Relaxed structures from a DFT study of an O vacancy holding one H in amorphous InGaZnO4 (cooled at 3 K/ps)

They can include metastable forms and reference structures, such as a clean host or a free molecule. Learned potentials proposed many of the starting structures, and made any amorphous part.

A periodic cell (24 Ga, 1 H, 24 In, 95 O and 24 Zn atoms, charge +1), relaxed in r2SCAN:
168
Lattice="12.8775 0 0 0 12.8775 0 0 0 12.8775" pbc="T T T"
O 5.351 1.479 0.422
O 5.294 4.401 0.353
O 8.442 8.974 0.55
O 10.767 10.891 0.561
O 10.06 1.146 0.713
O 11.128 7.289 0.666
O 1.254 10.188 0.735
In 3.276 4.765 1.014
Zn 9.206 12.2 0.955
O 5.958 8.512 1.107
In 3.382 11.192 1.102
Ga 7.657 7.298 1.202
Zn 10.307 9.006 1.175
O 9.639 4.544 1.291
Zn 11.701 0.862 1.394
O 0.639 1.286 1.435
In 2.213 8.242 1.439
Zn 12.475 10.836 1.46
O 5.516 11.599 1.473
O 3.569 6.689 1.716
Ga 6.007 0.497 1.814
In 8.754 2.541 1.764
In 7.039 10.211 1.805
O 1.429 4.229 1.875
Ga 10.49 6.059 1.874
O 7.781 0.657 2.19
Zn 6.058 4.701 2.17
O 9.209 7.333 2.466
O 8.767 11.057 2.549
O 6.688 6.458 2.593
O 0.752 7.507 2.642
O 3.592 9.408 2.606
Ga 0.937 2.666 2.671
O 7.072 3.271 2.777
O 11.591 9.513 2.78
O 2.548 12.046 2.785
O 11.918 12.34 2.839
In 5.001 7.754 2.897
Zn 0.61 5.612 2.972
O 4.203 4.228 3.06
O 11.561 5.467 3.23
Zn 0.889 12.701 3.346
O 5.146 1.034 3.36
Ga 4.133 2.49 3.599
O 9.746 2.659 3.749
O 2.332 2.049 3.76
O 12.381 2.651 3.849
Ga 12.862 8.661 3.771
O 6.65 9.045 3.789
In 10.497 10.934 3.836
Zn 8.034 12.572 3.824
Zn 11.025 1.184 4.216
Ga 10.804 4.167 4.299
In 8.415 7.829 4.268
In 3.087 10.741 4.251
O 1.166 9.946 4.539
Zn 3.468 5.338 4.58
O 6.475 11.75 4.618
In 7.811 3.369 4.658
O 1.587 5.609 4.663
O 9.729 12.675 4.727
O 4.602 6.971 4.839
O 9.149 4.987 4.862
O 9.386 9.543 5.003
O 0.747 0.319 5.228
Ga 6.184 10.088 5.275
In 5.563 0.503 5.498
Ga 2.351 1.28 5.53
O 4.274 2.242 5.528
O 12.519 7.984 5.482
O 7.493 1.526 5.627
O 6.235 4.525 5.623
O 3.422 12.571 5.612
O 4.336 9.927 5.708
Zn 12.711 2.576 5.931
Ga 0.953 6.735 5.897
O 11.64 4.189 5.969
Ga 5.949 6.321 5.987
O 7.665 7.092 6.029
O 11.742 10.622 5.996
O 11.246 1.262 6.343
Ga 0.595 9.575 6.296
Zn 3.839 8.187 6.547
Ga 4.956 3.595 6.608
O 3.669 4.869 6.558
Zn 8.786 5.456 6.644
Ga 9.993 10.169 6.634
In 9.197 0.857 6.672
O 1.57 2.439 6.805
O 1.914 8.128 6.782
In 12.434 12.456 6.809
O 6.923 9.9 6.942
O 0.621 5.706 7.425
O 5.353 7.334 7.418
O 1.288 10.963 7.407
O 9.422 11.79 7.428
Zn 2.094 4.292 7.47
In 3.387 11.647 7.512
O 5.587 12.637 7.518
Ga 11.757 5.038 7.584
Zn 7.69 8.283 7.703
O 10.196 5.943 7.918
O 9.566 8.924 7.872
O 5.676 2.759 8.034
O 8.954 2.477 8.134
O 7.598 5.028 8.154
Ga 6.243 11.021 8.238
H 12.696 8.192 8.512
O 0.124 0.429 8.694
Zn 1.303 7.178 8.738
O 3.137 0.433 8.767
Ga 7.299 3.324 8.826
O 4.541 10.407 8.76
Zn 1.7 1.71 8.88
O 11.887 3.747 8.919
O 11.515 10.82 8.873
In 5.166 1.057 9.232
Ga 10.149 3.285 9.286
O 2.229 3.627 9.319
Ga 8.905 6.109 9.346
O 3.091 6.815 9.311
In 11.085 8.758 9.333
Ga 9.387 11.366 9.276
In 5.187 6.75 9.38
O 7.505 11.526 9.427
O 7.486 7.392 9.473
In 0.531 11.346 9.499
O 6.99 2.057 10.218
O 9.042 4.491 10.229
O 5.298 4.798 10.24
O 0.531 6.226 10.308
O 9.978 12.786 10.297
In 11.81 0.937 10.415
O 1.964 10.261 10.417
Ga 3.665 3.928 10.505
O 10.083 7.215 10.493
O 9.622 9.976 10.555
Zn 3.853 10.8 10.577
In 0.477 4.142 10.726
O 5.07 12.413 10.844
O 4.278 2.227 10.916
O 10.392 2.402 10.913
O 0.647 2.041 11.022
Zn 2.61 6.662 11.171
In 8.32 8.424 11.282
O 12.269 9.108 11.284
O 6.505 9.53 11.283
Zn 6.804 11.428 11.276
In 8.624 1.167 11.385
O 4.748 7.182 11.483
O 12.703 12.2 11.462
Zn 11.105 10.861 11.568
In 12.025 6.914 11.73
O 2.602 4.712 11.851
Ga 1.145 9.467 11.856
Ga 4.276 0.734 12.036
O 11.794 4.811 11.996
Zn 5.982 5.71 11.982
Zn 6.182 2.887 12.171
In 9.811 4.186 12.154
Ga 5.211 8.75 12.299
Zn 1.124 0.728 12.422
O 7.681 6.535 12.396
O 1.572 7.735 12.395
O 3.792 9.892 12.374
O 7.884 12.427 12.435
O 8.099 2.875 12.608
O 2.816 12.766 12.65

A periodic cell (24 Ga, 1 H, 24 In, 95 O and 24 Zn atoms, charge +1), relaxed in HSE06:
168
Lattice="12.8775 0 0 0 12.8775 0 0 0 12.8775" pbc="T T T"
O 5.337 1.462 0.442
O 5.281 4.418 0.366
O 10.763 10.874 0.547
O 8.43 8.968 0.569
O 10.068 1.158 0.739
O 11.103 7.262 0.664
O 1.254 10.185 0.735
Zn 9.209 12.211 0.928
In 3.269 4.782 1.028
O 5.943 8.533 1.109
In 3.38 11.194 1.095
Ga 7.638 7.305 1.206
Zn 10.305 8.992 1.158
O 9.626 4.527 1.262
Zn 11.71 0.877 1.416
O 0.645 1.313 1.416
In 2.201 8.242 1.457
Zn 12.467 10.823 1.451
O 5.514 11.593 1.494
O 3.551 6.691 1.741
Ga 5.999 0.486 1.829
In 8.748 2.533 1.757
In 7.037 10.212 1.796
O 1.439 4.242 1.896
Ga 10.458 6.039 1.872
O 7.769 0.665 2.19
Zn 6.046 4.703 2.192
O 9.182 7.304 2.486
O 8.754 11.071 2.531
O 6.653 6.472 2.572
O 0.73 7.528 2.644
O 3.58 9.403 2.602
Ga 0.949 2.671 2.665
O 7.095 3.289 2.779
O 11.582 9.519 2.789
O 2.557 12.03 2.783
O 11.937 12.333 2.827
In 4.993 7.765 2.891
Zn 0.591 5.629 2.983
O 4.199 4.217 3.066
O 11.54 5.44 3.212
Zn 0.904 12.712 3.342
O 5.161 1.043 3.375
Ga 4.133 2.485 3.605
O 9.755 2.652 3.732
O 2.338 2.041 3.758
O 12.395 2.636 3.84
Ga 12.856 8.678 3.784
O 6.663 9.062 3.782
In 10.479 10.95 3.793
Zn 8.034 12.583 3.821
Zn 11.022 1.188 4.222
In 3.084 10.733 4.245
Ga 10.8 4.156 4.304
In 8.425 7.889 4.27
O 1.169 9.954 4.547
Zn 3.463 5.349 4.58
O 6.487 11.764 4.642
In 7.817 3.351 4.657
O 1.587 5.651 4.662
O 9.736 12.662 4.72
O 4.619 6.971 4.828
O 9.152 4.933 4.893
O 9.425 9.566 5
O 0.772 0.321 5.225
Ga 6.177 10.099 5.266
In 5.572 0.508 5.51
Ga 2.368 1.285 5.533
O 4.283 2.24 5.529
O 12.523 7.999 5.488
O 7.515 1.521 5.636
O 6.248 4.528 5.63
O 3.429 12.572 5.627
O 4.34 9.912 5.663
Zn 12.721 2.577 5.914
Ga 0.953 6.754 5.91
O 11.659 4.193 5.96
Ga 5.965 6.327 5.97
O 7.676 7.102 6.006
O 11.78 10.634 6.049
O 11.258 1.249 6.327
Ga 0.611 9.585 6.306
O 3.66 4.851 6.549
Zn 3.846 8.189 6.533
Ga 4.961 3.602 6.599
Zn 8.795 5.473 6.648
Ga 10.029 10.187 6.635
In 9.218 0.842 6.67
O 1.572 2.431 6.806
O 1.916 8.144 6.777
In 12.474 12.475 6.79
O 6.894 9.891 6.939
O 0.619 5.713 7.426
O 5.344 7.302 7.415
O 1.3 10.977 7.423
O 9.443 11.792 7.435
Zn 2.094 4.282 7.478
In 3.374 11.695 7.531
O 5.587 12.655 7.521
Ga 11.758 5.04 7.575
Zn 7.709 8.293 7.701
O 10.205 5.948 7.923
O 9.581 8.937 7.857
O 5.682 2.761 8.018
O 8.991 2.464 8.115
O 7.633 4.998 8.165
Ga 6.229 11.031 8.222
H 12.669 8.193 8.514
O 0.111 0.403 8.694
O 4.521 10.44 8.743
O 3.151 0.471 8.776
Ga 7.326 3.284 8.775
Zn 1.281 7.163 8.761
Zn 1.683 1.71 8.912
O 11.89 3.756 8.913
O 11.495 10.789 8.951
In 5.177 1.075 9.233
Ga 10.161 3.283 9.283
O 2.229 3.636 9.338
O 3.074 6.841 9.326
In 11.06 8.738 9.342
Ga 9.384 11.348 9.281
Ga 8.905 6.09 9.351
In 5.154 6.75 9.374
O 7.503 11.505 9.405
O 7.5 7.382 9.461
In 0.512 11.327 9.497
O 7.017 2.022 10.154
O 9.084 4.487 10.242
O 5.265 4.827 10.244
O 0.524 6.216 10.345
O 9.965 12.777 10.289
In 11.798 0.907 10.411
O 1.941 10.273 10.432
Ga 3.662 3.929 10.524
O 10.081 7.206 10.497
O 9.592 9.95 10.56
Zn 3.838 10.814 10.569
In 0.468 4.135 10.721
O 5.071 12.428 10.831
O 4.317 2.245 10.935
O 10.392 2.374 10.895
O 0.635 2.032 10.986
Zn 2.609 6.655 11.187
In 8.6 1.159 11.342
In 8.299 8.408 11.284
O 12.266 9.072 11.3
O 6.514 9.532 11.294
Zn 6.805 11.429 11.252
O 4.748 7.21 11.469
O 12.7 12.201 11.459
Zn 11.105 10.828 11.55
In 11.981 6.886 11.725
O 2.608 4.708 11.872
Ga 1.137 9.455 11.863
Ga 4.285 0.734 12.031
O 11.795 4.783 11.993
Zn 5.955 5.728 11.981
Zn 6.169 2.891 12.243
In 9.834 4.126 12.151
Ga 5.21 8.767 12.297
Zn 1.129 0.728 12.405
O 7.648 6.565 12.397
O 1.613 7.752 12.411
O 3.814 9.929 12.366
O 7.885 12.435 12.412
O 8.094 2.844 12.589
O 2.826 12.778 12.652

A periodic cell (24 Ga, 24 In, 96 O and 24 Zn atoms), relaxed in r2SCAN:
168
Lattice="12.8775 0 0 0 12.8775 0 0 0 12.8775" pbc="T T T"
O 5.335 4.416 0.337
O 5.395 1.493 0.424
O 11.173 7.301 0.639
O 8.473 8.979 0.55
O 10.806 10.873 0.573
O 10.092 1.146 0.686
O 1.277 10.194 0.738
In 3.315 4.776 0.991
Zn 9.25 12.19 0.951
O 5.983 8.525 1.101
In 3.423 11.189 1.134
Ga 7.69 7.306 1.186
Zn 10.337 9.002 1.203
O 9.683 4.55 1.263
Zn 11.735 0.857 1.362
O 0.673 1.284 1.428
In 2.222 8.246 1.439
Zn 12.504 10.821 1.495
O 5.559 11.601 1.463
In 8.796 2.545 1.745
O 3.593 6.697 1.701
Ga 6.054 0.497 1.803
O 1.461 4.239 1.832
Ga 10.539 6.064 1.845
In 7.083 10.216 1.806
O 7.826 0.661 2.18
Zn 6.1 4.705 2.156
O 9.255 7.332 2.447
O 8.82 11.053 2.547
O 6.724 6.466 2.572
O 3.59 9.398 2.63
Ga 0.972 2.689 2.651
O 0.801 7.531 2.693
O 7.119 3.279 2.761
O 11.636 9.506 2.815
O 2.559 11.996 2.816
O 11.942 12.355 2.83
Zn 0.656 5.628 2.946
In 5.027 7.763 2.883
O 4.249 4.223 3.032
O 11.608 5.453 3.19
O 5.186 1.029 3.345
Zn 0.927 12.77 3.279
Ga 4.176 2.487 3.574
O 2.374 2.05 3.726
O 9.795 2.652 3.719
O 12.42 2.671 3.834
O 6.678 9.046 3.766
Zn 8.084 12.57 3.808
Ga 0.016 8.663 3.858
In 10.556 10.932 3.882
Zn 11.08 1.18 4.202
In 8.448 7.837 4.244
Ga 10.864 4.157 4.273
In 3 10.687 4.32
In 7.867 3.356 4.643
Zn 3.517 5.321 4.571
O 1.629 5.496 4.628
O 6.527 11.757 4.601
O 1.116 9.916 4.724
O 9.764 12.692 4.714
O 9.202 4.974 4.834
O 4.681 6.93 4.811
O 9.358 9.559 4.992
O 0.783 0.353 5.172
Ga 6.211 10.099 5.248
In 5.595 0.493 5.486
Ga 2.393 1.287 5.511
O 4.311 2.241 5.504
O 12.518 7.845 5.475
O 7.528 1.53 5.62
O 6.285 4.497 5.603
O 3.451 12.574 5.616
O 4.38 9.918 5.674
Ga 1.018 6.661 5.85
Zn 12.747 2.573 5.94
O 11.663 4.176 5.963
Ga 6.02 6.287 5.974
O 7.721 7.076 6.002
O 11.68 10.631 5.994
O 11.298 1.24 6.331
Zn 3.936 8.152 6.47
Ga 5.001 3.58 6.592
O 3.724 4.86 6.554
Zn 8.874 5.467 6.615
O 2.061 8.011 6.632
Ga 0.546 9.382 6.55
Ga 9.943 10.2 6.633
In 9.242 0.856 6.66
In 12.52 12.424 6.744
O 1.612 2.433 6.795
O 6.923 9.892 6.927
O 0.683 5.679 7.411
O 5.44 7.32 7.401
O 1.337 11.01 7.378
O 9.296 11.791 7.404
Zn 2.143 4.284 7.469
In 3.4 11.686 7.535
O 5.633 12.653 7.51
Ga 11.817 5.057 7.564
Zn 7.671 8.265 7.686
O 10.257 5.967 7.903
O 9.535 8.929 7.858
O 5.733 2.767 8.023
O 9.01 2.494 8.111
O 7.667 5.035 8.12
Ga 6.273 11.032 8.222
O 0.051 8.676 8.27
O 0.173 0.368 8.67
Zn 1.36 7.271 8.685
O 3.215 0.495 8.763
Ga 7.361 3.334 8.797
O 4.566 10.44 8.765
Zn 1.713 1.68 8.912
O 11.935 3.754 8.897
O 11.381 10.924 8.879
In 5.229 1.073 9.236
Ga 10.204 3.28 9.279
O 2.268 3.622 9.317
Ga 8.953 6.12 9.322
O 3.128 6.82 9.299
In 11.083 8.795 9.273
Ga 9.403 11.391 9.27
In 5.209 6.765 9.373
In 0.481 11.175 9.402
O 7.512 11.513 9.442
O 7.514 7.384 9.476
O 7.04 2.078 10.201
O 9.099 4.502 10.21
O 5.333 4.811 10.227
O 9.944 12.871 10.219
O 0.561 6.247 10.26
In 11.838 0.887 10.351
O 1.996 10.336 10.445
Ga 3.7 3.942 10.495
O 10.131 7.239 10.456
O 9.627 10 10.583
Zn 3.882 10.837 10.584
In 0.502 4.145 10.681
O 4.338 2.255 10.937
O 10.466 2.414 10.91
O 5.101 12.437 10.861
O 0.678 2.018 10.971
Zn 2.593 6.667 11.136
O 12.317 9.13 11.228
In 8.346 8.437 11.269
O 6.526 9.537 11.288
Zn 6.834 11.434 11.286
In 8.664 1.187 11.39
O 12.7 12.176 11.445
O 4.775 7.191 11.48
Zn 11.142 10.822 11.581
In 12.064 6.937 11.688
O 2.632 4.727 11.834
Ga 1.182 9.496 11.852
Ga 4.3 0.753 12.049
O 11.847 4.829 11.977
Zn 6.017 5.726 11.963
Zn 6.211 2.899 12.148
In 9.871 4.182 12.133
Ga 5.228 8.759 12.296
Zn 1.132 0.675 12.37
O 7.717 6.549 12.38
O 1.589 7.752 12.383
O 3.815 9.909 12.384
O 7.924 12.435 12.436
O 8.134 2.893 12.593
O 2.849 12.789 12.693

A periodic cell (24 Ga, 1 H, 24 In, 95 O and 24 Zn atoms, net moment 1 μB), relaxed in r2SCAN:
168
Lattice="12.8775 0 0 0 12.8775 0 0 0 12.8775" pbc="T T T"
O 10.742 10.729 0.337
O 5.446 1.532 0.403
O 5.308 4.422 0.388
O 8.589 8.896 0.407
O 9.999 1.173 0.667
O 11.23 7.195 0.65
O 1.321 10.205 0.78
Zn 9.456 12.183 0.86
Zn 11.794 0.963 1.044
In 3.308 4.836 1.041
In 7.199 10.481 0.956
Zn 12.515 11.145 0.973
O 6.049 8.639 1.109
Zn 10.425 8.908 1.138
In 3.401 11.246 1.128
O 9.7 4.48 1.23
Ga 7.67 7.363 1.197
O 5.503 11.672 1.385
In 2.273 8.276 1.51
O 0.68 1.458 1.579
O 3.69 6.772 1.697
Ga 5.992 0.539 1.833
In 8.733 2.542 1.778
Ga 10.487 6.011 1.847
O 1.454 4.328 1.872
O 7.756 0.691 2.212
Zn 6.083 4.764 2.2
O 8.72 11.032 2.34
O 9.248 7.337 2.428
O 6.712 6.52 2.581
O 3.612 9.493 2.648
O 11.635 9.577 2.632
O 0.811 7.541 2.69
O 11.799 12.508 2.729
Ga 0.955 2.82 2.779
O 7.086 3.322 2.803
O 2.521 12.136 2.771
In 5.089 7.897 2.902
Zn 0.577 5.668 2.954
O 4.232 4.283 3.07
O 11.549 5.469 3.231
Zn 0.816 12.811 3.198
O 5.117 1.064 3.362
Ga 4.171 2.557 3.64
In 10.46 10.985 3.55
O 9.773 2.607 3.718
Ga 12.833 8.747 3.696
Zn 7.98 12.402 3.698
O 2.365 2.17 3.813
O 12.39 2.769 3.931
O 6.633 8.945 3.985
Zn 11.041 1.107 4.089
In 8.452 7.926 4.224
Ga 10.864 4.11 4.296
In 3.035 10.861 4.268
O 1.102 10.047 4.474
Zn 3.465 5.354 4.591
O 1.571 5.531 4.643
O 6.447 11.778 4.64
In 7.859 3.343 4.678
O 9.656 12.559 4.682
O 4.601 6.976 4.799
O 9.208 4.926 4.859
O 9.575 9.587 4.865
O 0.79 0.251 5.159
Ga 6.115 10.12 5.267
O 12.528 8.002 5.404
In 5.594 0.555 5.504
Ga 2.327 1.299 5.501
O 4.35 2.299 5.548
O 6.279 4.546 5.604
O 3.443 12.636 5.62
O 7.516 1.557 5.71
O 4.277 9.989 5.712
Ga 0.948 6.731 5.809
Ga 6.009 6.348 5.863
Zn 12.66 2.587 5.988
O 11.576 4.195 6.045
O 7.74 7.051 5.962
O 11.268 1.182 6.163
Ga 0.674 9.554 6.213
Zn 3.901 8.177 6.424
Ga 10.032 10.183 6.539
O 11.885 10.541 6.469
In 9.257 0.767 6.587
Ga 5.024 3.643 6.633
O 3.698 4.886 6.575
Zn 8.898 5.516 6.609
O 1.987 8.104 6.585
O 1.549 2.455 6.746
O 6.879 9.92 6.924
In 12.577 12.522 6.871
Zn 2.112 4.226 7.42
O 0.633 5.749 7.385
O 5.439 7.341 7.353
O 1.414 10.918 7.383
In 3.392 11.75 7.546
O 9.579 11.746 7.494
O 5.581 12.664 7.515
Ga 11.775 5.071 7.621
Zn 7.542 8.229 7.625
O 9.411 8.856 7.604
O 5.788 2.798 8.037
O 10.253 6.09 7.976
O 9.107 2.311 8.127
O 7.746 4.905 8.114
Ga 6.179 11.025 8.19
H 0.549 8.482 8.517
O 0.005 0.67 8.629
O 3.194 0.58 8.719
Zn 1.444 7.043 8.702
Ga 7.492 3.172 8.792
O 4.505 10.448 8.796
O 11.946 3.791 8.929
Zn 1.641 1.659 9.043
In 10.744 8.208 9.015
In 5.192 1.13 9.213
In 0.462 10.169 9.186
Ga 10.339 3.008 9.312
O 2.276 3.657 9.299
In 5.25 6.707 9.328
O 3.187 6.762 9.318
Ga 9.313 11.342 9.309
Ga 8.832 5.882 9.385
O 7.446 7.291 9.436
O 7.459 11.499 9.364
O 11.737 11.259 9.707
O 7.068 1.947 10.191
O 9.127 4.236 10.183
O 5.332 4.811 10.267
O 0.588 6.189 10.265
O 9.557 9.723 10.259
O 9.821 12.706 10.407
In 11.931 0.444 10.5
Ga 3.686 3.958 10.494
O 9.947 6.979 10.578
O 1.922 10.485 10.556
Zn 3.804 10.904 10.596
In 0.516 4.07 10.677
O 5.047 12.474 10.825
O 10.604 2.207 10.949
O 4.364 2.29 10.936
O 0.769 1.973 10.959
Zn 6.74 11.546 11.13
Zn 2.684 6.649 11.185
In 8.26 8.304 11.236
O 12.475 8.995 11.262
O 4.787 7.236 11.439
Zn 11.059 10.424 11.371
In 8.665 1.125 11.501
O 6.58 9.643 11.518
In 12.094 6.872 11.689
O 2.652 4.725 11.865
Ga 1.312 9.456 11.94
O 11.89 4.761 11.977
Zn 5.936 5.729 12.009
Ga 4.33 0.8 12.059
Zn 6.204 2.953 12.139
In 9.961 4.02 12.116
Ga 5.179 8.759 12.332
O 7.613 6.541 12.414
O 1.713 7.717 12.443
O 3.781 9.922 12.377
O 7.871 12.201 12.524
O 12.561 12.675 12.453
Zn 1.28 0.985 12.561
O 8.113 2.863 12.582
O 2.884 12.857 12.707

A periodic cell (24 Ga, 1 H, 24 In, 95 O and 24 Zn atoms, net moment 1 μB), relaxed in HSE06:
168
Lattice="12.8775 0 0 0 12.8775 0 0 0 12.8775" pbc="T T T"
O 10.756 10.713 0.319
O 5.298 4.48 0.429
O 8.591 8.896 0.416
O 5.363 1.524 0.477
O 11.194 7.156 0.634
O 9.999 1.181 0.666
O 1.32 10.206 0.771
Zn 9.471 12.176 0.797
In 7.205 10.486 0.947
Zn 11.795 0.968 1.049
Zn 12.52 11.16 0.951
In 3.297 4.867 1.067
O 6.051 8.657 1.113
Zn 10.438 8.889 1.131
In 3.4 11.252 1.119
O 9.677 4.45 1.193
Ga 7.659 7.377 1.202
O 5.507 11.659 1.403
In 2.27 8.284 1.534
O 0.684 1.475 1.578
In 8.73 2.522 1.769
Ga 10.451 5.98 1.834
O 3.674 6.778 1.755
Ga 5.971 0.517 1.866
O 1.459 4.343 1.898
O 7.729 0.708 2.222
Zn 6.069 4.788 2.256
O 8.726 11.06 2.311
O 9.228 7.31 2.442
O 6.694 6.549 2.582
O 3.608 9.499 2.644
O 11.613 9.564 2.648
O 0.785 7.563 2.678
O 11.819 12.495 2.711
Ga 0.96 2.829 2.779
O 7.112 3.347 2.794
O 2.529 12.122 2.767
In 5.091 7.921 2.907
Zn 0.555 5.69 2.966
O 4.225 4.272 3.086
O 11.525 5.431 3.2
Zn 0.833 12.833 3.197
O 5.124 1.068 3.396
In 10.452 10.995 3.513
Ga 4.163 2.551 3.654
O 9.78 2.593 3.699
Ga 12.828 8.76 3.706
Zn 7.992 12.411 3.691
O 2.363 2.162 3.815
O 12.396 2.757 3.927
O 6.644 8.966 3.979
Zn 11.048 1.101 4.085
In 8.456 7.966 4.22
Ga 10.864 4.091 4.296
In 3.031 10.861 4.264
O 1.105 10.052 4.482
Zn 3.46 5.374 4.593
O 1.568 5.578 4.644
In 7.864 3.323 4.668
O 6.474 11.795 4.668
O 9.674 12.552 4.671
O 4.618 6.984 4.799
O 9.214 4.871 4.886
O 9.592 9.607 4.854
O 0.8 0.254 5.164
Ga 6.117 10.134 5.26
O 12.536 8.017 5.411
In 5.603 0.562 5.515
Ga 2.333 1.301 5.505
O 4.351 2.295 5.555
O 6.284 4.546 5.6
O 3.442 12.638 5.633
O 7.534 1.556 5.717
O 4.285 9.983 5.668
Ga 0.952 6.752 5.831
Ga 6.02 6.349 5.856
O 7.748 7.054 5.937
Zn 12.665 2.581 5.978
O 11.607 4.204 6.03
O 11.281 1.163 6.161
Ga 0.687 9.563 6.222
Zn 3.909 8.185 6.414
Ga 10.054 10.191 6.53
O 11.904 10.55 6.504
In 9.276 0.755 6.574
Ga 5.024 3.65 6.622
O 3.691 4.877 6.571
Zn 8.898 5.52 6.607
O 1.99 8.125 6.591
O 1.552 2.45 6.749
O 6.844 9.906 6.927
In 12.597 12.527 6.869
Zn 2.119 4.218 7.438
O 0.629 5.764 7.397
O 5.44 7.321 7.354
O 1.432 10.938 7.386
O 9.57 11.742 7.491
O 5.577 12.676 7.515
Ga 11.777 5.07 7.611
Zn 7.548 8.226 7.619
O 9.421 8.86 7.578
In 3.386 11.801 7.563
O 5.783 2.806 8.024
O 10.255 6.081 7.976
O 9.157 2.323 8.075
O 7.768 4.877 8.113
Ga 6.161 11.031 8.176
H 0.482 8.515 8.486
O 0.014 0.638 8.641
Ga 7.516 3.126 8.719
Zn 1.411 7.045 8.737
O 3.217 0.608 8.751
O 4.482 10.486 8.787
O 11.953 3.795 8.92
In 10.725 8.195 8.994
Zn 1.637 1.655 9.071
In 5.221 1.142 9.219
In 0.493 10.19 9.173
Ga 10.348 3.014 9.298
O 2.288 3.667 9.326
In 5.223 6.729 9.327
O 3.17 6.84 9.332
Ga 9.291 11.323 9.3
Ga 8.824 5.863 9.385
O 7.453 7.278 9.431
O 7.445 11.464 9.353
O 11.767 11.236 9.726
O 7.137 1.847 10.053
O 9.153 4.229 10.186
O 9.546 9.702 10.239
O 5.304 4.856 10.264
O 0.585 6.181 10.31
O 9.821 12.66 10.415
In 11.917 0.417 10.496
Ga 3.7 3.955 10.52
O 9.939 6.975 10.569
O 1.914 10.448 10.572
Zn 3.789 10.915 10.599
In 0.511 4.069 10.674
O 5.051 12.489 10.826
O 10.583 2.17 10.914
O 0.763 1.986 10.957
O 4.443 2.317 10.971
Zn 6.728 11.533 11.117
Zn 2.69 6.644 11.197
In 8.258 8.292 11.24
O 12.463 8.937 11.292
In 8.632 1.104 11.437
O 4.803 7.269 11.43
Zn 11.059 10.372 11.351
O 6.606 9.641 11.534
In 12.003 6.831 11.654
O 2.68 4.727 11.894
O 11.863 4.725 11.949
Ga 1.284 9.425 11.948
Zn 5.924 5.75 11.999
Ga 4.331 0.802 12.056
In 9.959 3.951 12.107
Zn 6.161 2.974 12.336
Ga 5.189 8.779 12.336
O 7.599 6.561 12.421
O 3.829 9.971 12.375
O 12.553 12.697 12.446
O 1.795 7.742 12.469
O 7.856 12.209 12.51
Zn 1.276 0.991 12.56
O 8.078 2.808 12.555
O 2.882 12.859 12.69
